Relaxed structures from a DFT study of interstitial H in a stack of amorphous Al2O3 between Ru(0001) electrodes

They can include metastable forms and reference structures, such as a clean host or a free molecule. Learned potentials proposed many of the starting structures, and made any amorphous part.

A periodic cell (Al56HO84Ru75), relaxed in r2SCAN:
216
Lattice="9.7515 0 0 0.3751 9.7442 0 0.039 -0.5959 27.3026" pbc="T T T"
Ru 3.334 0.397 0.032
Ru 8.567 1.693 0.016
Ru 1.426 2.351 0.047
Ru 4.006 2.948 0.024
Ru 9.348 4.253 0.018
Ru 4.766 5.532 0.006
Ru 0.329 6.827 0.03
Ru 5.511 8.209 0.041
Ru 5.949 1.019 0.068
Ru 2.14 4.982 0.056
Ru 6.314 5.152 2.034
Ru 7.063 7.746 2.047
Ru 7.444 0.591 2.078
Ru 0.3 1.232 2.063
Ru 2.933 1.906 2.12
Ru 5.548 2.57 2.088
Ru 8.174 3.194 2.05
Ru 1.027 3.835 2.135
Ru 3.677 4.486 2.097
Ru 8.937 5.799 2.082
Ru 1.804 6.46 2.079
Ru 4.418 7.081 2.072
Ru 9.69 8.387 2.064
Ru 2.546 9.052 2.054
Ru 5.178 9.684 2.074
Ru 3.297 0.381 4.218
Ru 5.938 1.041 4.219
Ru 8.563 1.685 4.213
Ru 4.059 2.982 4.224
Ru 6.686 3.634 4.205
Ru 9.296 4.283 4.227
Ru 2.18 4.927 4.228
Ru 4.816 5.586 4.209
Ru 7.429 6.233 4.222
Ru 0.287 6.885 4.222
Ru 2.935 7.546 4.2
Ru 5.56 8.174 4.211
Ru 8.193 8.828 4.214
Ru 1.055 9.476 4.233
Ru 1.437 2.32 4.25
Ru 4.796 -0.054 6.32
Ru 5.576 2.54 6.341
Ru 6.3 5.135 6.328
Ru 1.788 6.454 6.334
Ru 7.422 0.608 6.362
Ru 0.295 1.244 6.384
Ru 2.929 1.885 6.403
Ru 8.193 3.195 6.373
Ru 1.04 3.844 6.393
Ru 3.675 4.504 6.361
Ru 8.937 5.787 6.377
Ru 4.423 7.082 6.368
Ru 7.047 7.725 6.389
Ru 9.684 8.384 6.388
Ru 2.543 9.047 6.389
Ru 3.298 0.359 8.445
Ru 5.878 0.993 8.405
Ru 8.561 1.616 8.428
Ru 4.06 3.007 8.397
Ru 6.657 3.626 8.381
Ru 2.209 4.948 8.427
Ru 4.801 5.61 8.407
Ru 7.441 6.232 8.418
Ru 2.891 7.478 8.408
Ru 5.527 8.167 8.432
Ru 8.185 8.8 8.419
Ru 1.084 9.467 8.429
Ru 1.465 2.31 8.464
Ru 9.317 4.308 8.474
Ru 0.295 6.863 8.451
O 4.762 -0.08 9.902
O 6.288 3.419 10.246
O 8.696 1.084 10.429
Al 2.709 3.952 10.691
Al 7.863 7.166 10.83
Al 9.552 2.443 11.123
O 1.584 2.462 11.053
O 8.939 4.143 11.068
O 7.319 8.783 11.246
Al 7.115 4.393 11.397
Al 5.27 -0.09 11.629
O 6.598 6.093 11.617
O 4.047 3.636 11.866
O 1.877 4.996 11.941
Al 7.92 0.451 11.967
O 9.093 6.695 12.143
Al 9.91 5.136 12.228
O 6.34 1.192 12.253
O 3.955 1.04 12.425
Al 2.338 1.737 12.504
O 9.082 1.881 12.736
O 4.957 8.411 12.713
Al 5.317 2.59 12.777
O 6.881 3.599 12.919
Al 5.705 6.813 13.009
O 1.638 0.272 13.157
Al 3.136 4.54 13.238
O 9.07 9.158 13.206
O 4.307 5.897 13.469
Al 8.773 7.531 13.737
Al 3.677 9.391 13.655
O 2.457 2.907 13.782
O 9.464 4.372 13.775
Al 9.713 0.651 14.062
Al 8.119 3.072 14.167
O 7.054 7.179 14.209
O 4.905 3.128 14.45
O 2.345 5.207 14.733
O 8.078 1.401 14.916
O 9.962 6.861 14.891
O 3.337 8.112 14.899
H 0.558 1.908 14.987
O 3.684 0.69 15.144
Al 0.631 5.091 15.125
Al 3.639 6.358 15.195
Al 3.392 2.473 15.288
O 0.808 9.4 15.518
O 7.383 3.957 15.613
O 5.292 5.911 15.821
Al 5.602 4.109 15.892
Al 6.636 7.248 16.011
Al 1.138 7.79 16.122
Al 3.817 9.165 16.34
Al 7.621 0.631 16.436
Al 0.832 1.065 16.533
O 2.048 2.294 16.518
O 7.905 8.576 16.463
O 9.817 4.64 16.641
O 4.048 3.563 16.67
O 2.572 6.767 16.74
O 6.135 1.306 16.942
O 5.278 8.318 16.865
Al 8.163 4.535 17.168
O 7.539 6.283 17.345
O 2.074 -0.204 17.493
O 9.093 1.253 17.606
O 0.425 7.895 17.734
O 6.25 3.969 17.845
Al 2.752 3.095 17.878
Al 8.478 7.637 18.113
Al 5.643 2.284 18.212
Al 2.994 6.275 18.356
Al 5.615 7.928 18.542
O 4.739 6.376 18.622
O 3.941 1.998 18.737
O 8.68 3.939 18.869
O 2.576 4.665 18.853
Al 1.503 8.76 18.867
O 7.215 8.558 19.046
Al 9.293 2.246 19.136
O 1.299 2.571 19.058
Al 5.665 5.01 19.156
O 2.555 7.49 19.545
O 6.634 1.685 19.652
O 9.058 6.803 19.801
O 4.901 8.948 19.752
O 10.066 9.208 20.093
Al 1.679 3.901 20.171
Al 8.538 5.139 20.242
O 6.78 5.874 20.18
Al 6.129 0.027 20.279
Al 3.424 1.497 20.323
O 5.057 3.889 20.308
O 2.276 0.187 20.572
Al 3.565 8.269 20.819
Al 6.285 2.907 20.946
O 9.42 1.844 21.025
Al 8.917 8.105 21.029
O 2.722 2.921 21.205
O 7.788 3.851 21.244
O 0.546 4.778 21.195
O 4.829 1.024 21.329
Al 0.713 0.407 21.518
O 7.288 -0.406 21.566
Al 6.31 6.23 21.84
O 4.908 7.338 21.84
O 7.946 6.812 22.323
O 2.603 8.013 22.334
Al 8.447 2.622 22.358
O 6.505 2.393 22.623
O 9.909 8.816 22.556
Al 2.652 2.747 22.925
O 1.634 1.312 23.05
Al 0.603 4.815 22.972
Al 5.011 0.945 23.081
O 5.941 5.085 23.154
Al 7.948 -0.157 23.308
Al 4.121 7.75 23.426
O 4.214 2.445 23.63
O 9.127 3.765 23.594
O 2.148 4.264 23.625
Al 1.441 7.787 23.647
O 3.765 -0.215 23.749
O 8.663 1.396 23.704
O 0.403 6.358 23.765
Al 5.671 3.452 23.88
O 6.288 0.213 23.951
Al 8.463 6.721 24.018
O 2.967 6.794 24.438
Al 2.259 0.418 24.458
O 5.593 7.453 24.472
O 8.285 8.329 24.676
Al 5.933 5.795 24.865
Al 8.557 2.68 24.991
O 1.491 8.96 24.977
O 4.635 4.62 25.142
Al 2.89 5.141 25.053
O 6.813 3.059 25.167
O 7.646 5.726 25.173
Al 6.568 8.77 25.208
O 2.807 1.342 25.844
Ru 1.102 8.86 27.219
Ru 6.717 3.018 27.272
Ru 7.529 5.663 27.293
Ru 2.981 6.951 27.297
Ru 8.254 8.273 27.285

A periodic cell (Al56HO84Ru75), relaxed in r2SCAN:
216
Lattice="9.7515 0 0 0.3751 9.7442 0 0.039 -0.5959 27.3026" pbc="T T T"
Ru 3.364 0.376 0.025
Ru 8.599 1.668 0.014
Ru 1.47 2.325 0.038
Ru 4.042 2.924 0.023
Ru 9.379 4.233 0.006
Ru 2.168 4.963 0.039
Ru 4.799 5.527 0.001
Ru 0.361 6.811 0.027
Ru 2.977 7.525 0.008
Ru 5.568 8.155 0.027
Ru 5.984 1.003 0.057
Ru 8.206 3.174 2.047
Ru 6.344 5.132 2.031
Ru 7.471 0.574 2.076
Ru 0.332 1.217 2.061
Ru 2.961 1.885 2.115
Ru 5.579 2.547 2.08
Ru 1.059 3.815 2.129
Ru 3.704 4.462 2.096
Ru 8.969 5.774 2.077
Ru 1.834 6.437 2.078
Ru 4.452 7.06 2.075
Ru 7.096 7.726 2.051
Ru 9.719 8.37 2.056
Ru 2.581 9.033 2.053
Ru 5.209 9.669 2.077
Ru 3.327 0.363 4.216
Ru 5.963 1.023 4.219
Ru 8.59 1.667 4.212
Ru 1.465 2.3 4.246
Ru 4.089 2.964 4.223
Ru 6.712 3.615 4.205
Ru 9.321 4.263 4.226
Ru 2.211 4.908 4.227
Ru 4.844 5.564 4.207
Ru 7.455 6.212 4.218
Ru 0.315 6.865 4.216
Ru 2.962 7.53 4.2
Ru 5.586 8.158 4.208
Ru 8.22 8.813 4.21
Ru 1.085 9.457 4.226
Ru 4.821 -0.071 6.322
Ru 5.6 2.524 6.349
Ru 6.33 5.119 6.342
Ru 1.814 6.441 6.329
Ru 7.449 0.593 6.357
Ru 0.318 1.228 6.386
Ru 2.953 1.874 6.404
Ru 8.213 3.178 6.385
Ru 1.06 3.825 6.385
Ru 3.707 4.483 6.356
Ru 8.96 5.773 6.357
Ru 4.454 7.065 6.364
Ru 7.071 7.714 6.383
Ru 9.707 8.369 6.368
Ru 2.572 9.035 6.38
Ru 3.325 0.344 8.446
Ru 5.897 0.973 8.409
Ru 8.586 1.605 8.45
Ru 4.088 2.989 8.405
Ru 6.668 3.609 8.407
Ru 2.222 4.939 8.412
Ru 4.828 5.594 8.406
Ru 7.465 6.214 8.432
Ru 0.325 6.858 8.44
Ru 2.912 7.47 8.403
Ru 5.548 8.169 8.44
Ru 8.23 8.785 8.401
Ru 1.108 9.44 8.416
Ru 1.464 2.299 8.457
Ru 9.348 4.294 8.458
O 4.758 -0.063 9.959
O 6.184 3.392 10.307
O 8.617 1.112 10.52
Al 2.648 4.048 10.654
Al 7.758 7.238 10.769
Al 9.497 2.505 11.082
O 1.528 2.553 11.07
O 8.884 4.203 11.104
Al 7.059 4.469 11.319
O 7.216 8.789 11.424
O 6.533 6.152 11.646
Al 5.202 -0.041 11.684
O 3.951 3.683 11.899
Al 7.823 0.482 11.974
O 1.835 5.091 11.97
O 9.047 6.808 12.132
Al 9.861 5.249 12.155
O 6.28 1.237 12.378
O 3.882 1.092 12.458
Al 2.308 1.853 12.474
Al 5.303 2.707 12.727
O 9.1 2.03 12.802
O 4.872 8.488 12.83
O 6.854 3.697 12.899
Al 5.663 6.889 13.007
O 1.576 0.413 13.215
Al 3.082 4.617 13.231
O 8.982 9.29 13.302
O 4.247 5.993 13.5
Al 3.232 -0.246 13.692
Al 8.713 7.621 13.699
O 2.334 2.978 13.81
O 9.435 4.559 13.782
Al 9.693 0.733 14.027
Al 8.147 3.227 14.091
O 7.021 7.25 14.222
O 4.83 3.224 14.419
O 2.327 5.271 14.768
O 9.972 7.061 14.894
Al 0.625 5.321 15.032
O 3.156 8.221 15
O 8.481 1.689 15.109
O 3.655 0.779 15.193
Al 3.319 2.552 15.25
Al 3.615 6.436 15.214
O 7.366 4.085 15.546
O 0.513 -0.064 15.562
Al 5.556 4.161 15.848
O 5.255 5.983 15.839
Al 6.63 7.358 15.996
Al 1.258 7.995 16.07
O 1.841 2.388 16.435
O 7.889 8.72 16.441
Al 3.823 9.277 16.394
Al 7.683 0.773 16.479
O 9.748 4.782 16.59
O 3.981 3.571 16.66
O 2.532 6.772 16.767
Al 0.842 1.045 16.886
O 6.208 1.54 16.904
O 5.255 8.386 16.871
Al 7.974 4.602 17.165
H 0.592 4.637 17.332
O 7.55 6.385 17.295
O 2.086 -0.161 17.582
O 6.248 4.09 17.738
O 0.442 8.017 17.682
O 9.036 1.223 17.753
Al 2.718 3.041 17.843
Al 8.498 7.718 18.103
Al 5.628 2.389 18.274
Al 2.984 6.253 18.355
Al 5.582 7.953 18.546
O 3.882 1.879 18.62
O 4.726 6.384 18.626
O 8.676 4.007 18.783
O 2.471 4.634 18.781
O 1.196 2.546 18.991
O 7.182 8.559 19.018
Al 1.496 8.743 18.96
Al 5.688 5.038 19.129
Al 9.127 2.251 19.257
O 2.536 7.44 19.549
O 6.767 1.644 19.602
O 4.876 8.994 19.74
O 9.026 6.809 19.75
O 5.132 3.636 19.953
O 10.033 9.162 20.139
Al 1.633 3.829 20.151
O 6.74 5.826 20.235
Al 6.173 0.013 20.267
Al 3.45 1.415 20.262
Al 8.517 5.151 20.265
O 2.239 0.156 20.489
Al 3.551 8.242 20.804
Al 6.279 2.809 20.94
O 9.439 1.813 21.054
O 2.754 2.878 21.12
O 7.805 3.742 21.134
Al 8.914 8.054 21.09
O 0.526 4.752 21.157
O 4.909 1.096 21.264
O 7.26 -0.46 21.586
Al 0.722 0.361 21.57
O 4.852 7.298 21.726
Al 6.301 6.271 21.91
O 8.01 6.744 22.271
O 2.572 8.056 22.29
Al 8.436 2.595 22.381
O 6.533 2.371 22.623
O 9.895 8.793 22.576
Al 2.68 2.724 22.874
O 1.673 1.28 22.997
Al 0.61 4.788 22.96
Al 5.081 0.956 23.07
O 5.934 5.034 23.081
Al 7.963 -0.174 23.372
Al 4.134 7.739 23.352
O 3.803 -0.221 23.648
O 4.243 2.445 23.564
O 9.115 3.759 23.561
O 2.167 4.239 23.558
O 8.697 1.381 23.708
O 0.416 6.333 23.735
Al 1.47 7.75 23.655
Al 5.677 3.483 23.913
O 6.31 0.216 24.001
Al 8.468 6.667 24.017
O 5.707 7.421 24.173
O 3.002 6.751 24.328
Al 2.311 0.399 24.435
O 8.281 8.276 24.658
O 1.545 8.941 24.941
Al 8.574 2.669 25.022
Al 2.902 5.122 25.038
Al 5.898 5.869 24.972
O 4.649 4.603 25.093
O 7.628 5.659 25.124
O 6.824 3.006 25.155
Al 6.532 8.685 25.197
O 2.854 1.329 25.803
Ru 1.138 8.836 27.226
Ru 6.743 2.993 27.272
Ru 7.555 5.643 27.284
Ru 8.281 8.251 27.286

A periodic cell (Al56HO84Ru75), relaxed in r2SCAN:
216
Lattice="9.7515 0 0 0.3751 9.7442 0 0.039 -0.5959 27.3026" pbc="T T T"
Ru 3.352 0.39 0.033
Ru 8.588 1.68 0.022
Ru 1.457 2.339 0.042
Ru 4.028 2.939 0.028
Ru 9.366 4.248 0.015
Ru 2.156 4.978 0.043
Ru 4.789 5.54 0.006
Ru 0.348 6.825 0.035
Ru 2.965 7.538 0.012
Ru 5.556 8.172 0.034
Ru 5.97 1.016 0.062
Ru 6.331 5.146 2.037
Ru 7.457 0.588 2.082
Ru 0.319 1.231 2.067
Ru 2.948 1.9 2.12
Ru 5.566 2.561 2.085
Ru 8.192 3.188 2.054
Ru 1.046 3.83 2.134
Ru 3.69 4.477 2.1
Ru 8.955 5.789 2.085
Ru 1.821 6.452 2.083
Ru 4.439 7.074 2.081
Ru 7.082 7.74 2.058
Ru 9.706 8.384 2.064
Ru 2.568 9.047 2.059
Ru 5.196 9.684 2.083
Ru 3.312 0.378 4.221
Ru 5.949 1.038 4.224
Ru 8.576 1.682 4.217
Ru 4.074 2.979 4.227
Ru 6.698 3.63 4.211
Ru 9.307 4.277 4.232
Ru 2.197 4.923 4.232
Ru 4.83 5.579 4.212
Ru 7.44 6.227 4.225
Ru 0.3 6.879 4.222
Ru 2.948 7.545 4.206
Ru 5.572 8.173 4.215
Ru 8.206 8.828 4.217
Ru 1.071 9.472 4.232
Ru 1.45 2.316 4.251
Ru 4.806 -0.055 6.327
Ru 6.315 5.134 6.347
Ru 1.799 6.456 6.335
Ru 7.434 0.608 6.362
Ru 0.304 1.243 6.39
Ru 2.938 1.89 6.409
Ru 5.585 2.539 6.352
Ru 8.198 3.193 6.39
Ru 1.045 3.84 6.39
Ru 3.691 4.498 6.362
Ru 8.946 5.788 6.364
Ru 4.439 7.08 6.37
Ru 7.056 7.73 6.389
Ru 9.692 8.384 6.373
Ru 2.558 9.05 6.386
Ru 5.881 0.989 8.414
Ru 4.073 3.004 8.41
Ru 6.652 3.624 8.41
Ru 2.206 4.955 8.416
Ru 4.813 5.609 8.411
Ru 7.449 6.229 8.436
Ru 0.31 6.873 8.445
Ru 2.897 7.486 8.409
Ru 5.532 8.185 8.445
Ru 8.215 8.801 8.406
Ru 1.093 9.455 8.421
Ru 3.31 0.36 8.453
Ru 8.571 1.619 8.452
Ru 1.449 2.314 8.461
Ru 9.332 4.308 8.466
O 4.747 -0.047 9.967
O 6.162 3.396 10.308
O 8.606 1.112 10.52
Al 2.643 4.045 10.649
Al 7.752 7.245 10.769
Al 9.487 2.503 11.082
O 1.518 2.559 11.08
O 8.873 4.203 11.084
Al 7.047 4.472 11.313
O 7.212 8.794 11.429
O 6.531 6.157 11.647
Al 5.199 -0.037 11.69
O 3.933 3.675 11.909
Al 7.821 0.487 11.983
O 1.832 5.101 11.956
Al 9.856 5.256 12.124
O 9.049 6.817 12.126
O 6.276 1.238 12.388
O 3.881 1.1 12.477
Al 2.309 1.869 12.483
Al 5.296 2.706 12.735
O 9.081 2.023 12.801
O 4.868 8.493 12.835
O 6.845 3.699 12.893
Al 5.662 6.894 13.009
O 1.573 0.426 13.219
Al 3.07 4.634 13.224
O 8.982 9.287 13.31
O 4.252 5.99 13.502
Al 3.226 -0.238 13.699
O 9.424 4.563 13.741
Al 8.708 7.618 13.698
O 2.318 2.994 13.825
Al 9.693 0.73 14.033
Al 8.14 3.228 14.082
O 7.021 7.25 14.221
O 4.828 3.217 14.427
O 2.312 5.299 14.751
O 9.945 7.048 14.922
Al 0.605 5.314 15.004
O 3.167 8.222 14.997
O 8.499 1.692 15.122
O 3.617 0.795 15.217
Al 3.621 6.437 15.216
Al 3.31 2.57 15.254
O 7.355 4.068 15.537
O 0.523 -0.078 15.565
O 5.263 5.983 15.843
Al 5.555 4.158 15.857
Al 6.649 7.345 15.998
Al 1.255 7.976 16.08
O 7.897 8.715 16.45
Al 3.825 9.268 16.398
Al 7.692 0.768 16.49
O 1.783 2.436 16.466
O 9.789 4.629 16.528
O 3.953 3.583 16.653
H 0.545 3.815 16.718
O 2.551 6.781 16.773
Al 0.85 1.022 16.895
O 6.219 1.535 16.92
O 5.266 8.387 16.868
Al 8.006 4.569 17.152
O 7.622 6.356 17.258
O 2.099 -0.152 17.594
O 6.243 4.087 17.727
O 0.454 8.021 17.695
O 9.052 1.219 17.765
Al 2.724 3.059 17.872
Al 8.514 7.697 18.114
Al 5.645 2.383 18.294
Al 2.994 6.244 18.359
Al 5.578 7.961 18.545
O 3.889 1.88 18.622
O 4.743 6.387 18.624
O 8.656 3.98 18.785
O 2.556 4.626 18.841
O 1.207 2.564 19.016
O 7.185 8.535 19.021
Al 1.511 8.742 18.974
Al 5.693 5.03 19.128
Al 9.144 2.248 19.274
O 6.78 1.624 19.614
O 2.552 7.438 19.553
O 4.881 8.998 19.744
O 9.032 6.795 19.758
O 5.161 3.616 19.951
Al 1.663 3.841 20.171
O 6.749 5.808 20.239
O 10.044 9.146 20.154
Al 6.184 -0.002 20.276
Al 3.461 1.411 20.268
Al 8.525 5.131 20.258
O 2.246 0.152 20.494
Al 3.561 8.237 20.811
Al 6.299 2.795 20.948
O 9.447 1.796 21.068
O 2.771 2.87 21.136
O 7.822 3.73 21.146
Al 8.924 8.038 21.101
O 0.535 4.747 21.168
O 4.919 1.085 21.274
Al 0.731 0.348 21.582
O 7.645 9.271 21.593
O 4.864 7.296 21.733
Al 6.311 6.26 21.911
O 8.015 6.738 22.284
O 2.579 8.054 22.297
Al 8.448 2.583 22.394
O 6.541 2.364 22.634
O 9.902 8.782 22.589
Al 2.686 2.714 22.887
O 1.679 1.269 23.007
Al 0.614 4.78 22.971
Al 5.086 0.948 23.079
O 5.938 5.03 23.089
Al 7.97 -0.184 23.38
Al 4.14 7.733 23.36
O 4.25 2.436 23.576
O 9.122 3.749 23.574
O 2.171 4.23 23.568
O 3.808 -0.228 23.662
O 8.702 1.37 23.723
O 0.422 6.325 23.748
Al 1.477 7.743 23.664
Al 5.682 3.475 23.919
O 6.316 0.206 24.005
Al 8.474 6.663 24.028
O 5.708 7.415 24.187
O 3.006 6.745 24.332
Al 2.315 0.392 24.447
O 8.286 8.27 24.671
Al 8.577 2.661 25.034
Al 2.905 5.116 25.045
Al 5.901 5.859 24.972
O 1.549 8.934 24.951
O 4.65 4.597 25.1
O 7.631 5.656 25.134
O 6.827 3.005 25.164
Al 6.535 8.679 25.206
O 2.844 1.337 25.81
Ru 1.127 8.849 27.232
Ru 6.733 3.006 27.279
Ru 7.542 5.656 27.291
Ru 8.27 8.264 27.293

A periodic cell (Al56HO84Ru75), relaxed in r2SCAN:
216
Lattice="9.7515 0 0 0.3751 9.7442 0 0.039 -0.5959 27.3026" pbc="T T T"
Ru 3.329 0.378 0.035
Ru 8.559 1.668 0.022
Ru 1.431 2.327 0.046
Ru 4.004 2.926 0.031
Ru 9.337 4.229 0.011
Ru 4.77 5.522 0.002
Ru 7.478 6.24 0.003
Ru 0.322 6.808 0.039
Ru 2.939 7.524 0.007
Ru 5.517 8.169 0.047
Ru 8.202 8.849 -0.002
Ru 5.939 0.998 0.067
Ru 2.132 4.962 0.055
Ru 6.306 5.129 2.042
Ru 7.433 0.575 2.087
Ru 0.291 1.216 2.067
Ru 2.921 1.886 2.124
Ru 5.54 2.549 2.093
Ru 8.162 3.175 2.057
Ru 1.015 3.814 2.14
Ru 3.666 4.466 2.107
Ru 8.928 5.772 2.094
Ru 1.794 6.437 2.086
Ru 4.413 7.059 2.079
Ru 7.053 7.726 2.063
Ru 9.68 8.368 2.069
Ru 2.538 9.032 2.059
Ru 5.168 9.666 2.084
Ru 3.281 0.362 4.223
Ru 5.922 1.025 4.228
Ru 8.551 1.669 4.224
Ru 4.049 2.96 4.228
Ru 6.67 3.614 4.224
Ru 9.277 4.26 4.242
Ru 2.164 4.908 4.235
Ru 4.807 5.563 4.217
Ru 7.412 6.21 4.236
Ru 0.274 6.863 4.229
Ru 2.92 7.529 4.208
Ru 5.546 8.153 4.22
Ru 8.178 8.812 4.223
Ru 1.042 9.458 4.239
Ru 1.42 2.299 4.255
Ru 4.779 -0.074 6.327
Ru 1.77 6.438 6.336
Ru 7.407 0.593 6.368
Ru 0.274 1.227 6.4
Ru 2.908 1.869 6.41
Ru 5.551 2.519 6.362
Ru 8.166 3.178 6.413
Ru 1.019 3.82 6.396
Ru 3.666 4.481 6.353
Ru 6.291 5.12 6.372
Ru 8.912 5.772 6.382
Ru 4.411 7.057 6.366
Ru 7.034 7.712 6.387
Ru 9.665 8.369 6.381
Ru 2.531 9.035 6.39
Ru 5.862 0.966 8.412
Ru 4.024 2.993 8.397
Ru 6.614 3.601 8.441
Ru 2.187 4.936 8.415
Ru 4.782 5.591 8.415
Ru 2.869 7.467 8.41
Ru 5.507 8.149 8.439
Ru 8.196 8.784 8.415
Ru 1.065 9.438 8.428
Ru 3.295 0.338 8.455
Ru 8.53 1.6 8.464
Ru 1.426 2.29 8.479
Ru 9.311 4.306 8.475
Ru 7.429 6.205 8.484
Ru 0.285 6.863 8.452
O 4.785 -0.125 9.921
O 8.543 1.175 10.527
O 6.224 3.443 10.465
Al 2.573 4.069 10.677
Al 7.836 7.337 10.829
O 1.454 2.523 10.961
Al 9.429 2.567 11.08
O 8.966 4.299 11.144
Al 7.19 4.677 11.223
O 7.251 8.868 11.454
Al 5.166 -0.094 11.681
O 6.573 6.273 11.673
O 3.905 3.605 11.838
Al 7.798 0.575 12.049
Al 5.533 2.903 12.031
O 1.859 5.056 12.032
O 3.656 0.81 12.203
O 9.12 6.891 12.192
O 6.163 1.292 12.304
Al 2.192 1.696 12.323
Al 9.915 5.31 12.28
O 9.002 2.076 12.78
O 6.845 3.841 12.842
O 4.934 8.454 12.91
Al 5.679 6.859 13.091
O 1.458 0.339 13.227
Al 3.135 4.494 13.31
O 8.924 9.403 13.438
O 4.186 6.005 13.454
O 2.157 2.84 13.647
Al 3.534 9.41 13.596
Al 8.779 7.699 13.775
O 9.411 4.647 13.879
Al 9.698 0.841 14.141
Al 8.109 3.323 14.062
O 7.084 7.28 14.242
O 4.414 3.523 14.481
O 2.294 5.203 14.812
O 3.715 0.718 15.042
Al 3.175 2.385 14.991
O 10.037 7.14 14.973
O 3.057 8.253 14.998
O 8.554 1.893 15.133
Al 0.607 5.346 15.227
Al 3.514 6.477 15.176
O 7.14 4.197 15.422
Al 5.4 4.365 15.646
O 5.2 6.142 15.748
O 0.56 0.193 15.762
Al 6.665 7.566 15.96
Al 1.32 8.158 16.119
O 8.014 8.806 16.422
Al 3.87 9.315 16.36
Al 7.914 0.867 16.502
O 2.21 2.488 16.46
O 9.637 4.757 16.697
O 6.396 1.56 16.823
O 2.586 6.788 16.794
Al 7.918 4.804 16.857
O 5.311 8.47 16.863
O 4.657 3.756 17.165
O 7.48 6.507 17.226
Al 1.083 1.287 17.251
O 2.195 -0.21 17.604
O 0.497 8.048 17.714
O 9.123 1.397 17.889
Al 3.127 3.073 17.885
Al 5.773 2.489 18.09
H 9.773 4.174 18.106
Al 8.55 7.756 18.058
O 7.049 3.996 18.161
Al 3.083 6.167 18.348
O 4.183 1.709 18.535
Al 5.637 7.897 18.508
O 4.865 6.296 18.586
O 2.534 4.563 18.772
O 1.77 2.166 18.893
O 7.231 8.542 18.98
Al 1.598 8.667 18.99
O 9.573 3.902 19.075
Al 5.89 4.979 19.109
Al 8.66 2.207 19.477
O 6.886 1.559 19.581
O 2.638 7.353 19.563
O 9.054 6.779 19.73
O 4.962 8.835 19.799
O 5.163 3.623 19.872
Al 1.476 3.697 19.984
Al 3.3 1.462 20.052
Al 6.171 -0.045 20.219
O 10.122 9.087 20.166
Al 8.67 5.132 20.328
O 6.846 5.739 20.339
O 2.33 0.054 20.529
O 7.897 3.495 20.803
Al 3.615 8.164 20.845
Al 6.17 2.667 20.877
O 9.535 1.746 21.058
O 2.685 2.882 21.068
Al 8.958 8.027 21.075
O 4.925 1.14 21.168
O 0.557 4.744 21.247
O 7.675 9.267 21.536
Al 0.793 0.293 21.57
O 4.909 7.272 21.846
Al 6.356 6.258 21.938
Al 8.458 2.56 22.329
O 8.049 6.755 22.325
O 2.594 7.97 22.327
O 6.58 2.461 22.566
O 9.916 8.763 22.597
Al 2.665 2.72 22.801
Al 5.002 0.905 22.984
O 1.681 1.26 22.996
Al 0.623 4.776 23.009
O 6.002 5.055 23.155
Al 7.967 -0.187 23.319
Al 4.131 7.703 23.432
O 4.247 2.43 23.481
O 9.056 3.765 23.508
O 2.159 4.183 23.613
O 3.776 -0.242 23.658
O 8.678 1.373 23.691
Al 1.479 7.727 23.688
O 0.431 6.309 23.824
O 6.282 0.2 23.876
Al 5.681 3.442 23.88
Al 8.495 6.696 24.069
Al 2.294 0.407 24.445
O 2.991 6.727 24.414
O 5.648 7.425 24.378
O 8.267 8.317 24.668
Al 5.931 5.789 24.946
Al 8.551 2.673 24.987
O 1.544 8.937 24.963
O 4.643 4.56 25.094
Al 2.901 5.071 25.06
O 6.806 2.998 25.151
O 7.66 5.682 25.173
Al 6.541 8.778 25.193
O 2.83 1.34 25.814
Ru 1.099 8.836 27.235
Ru 6.708 2.991 27.275
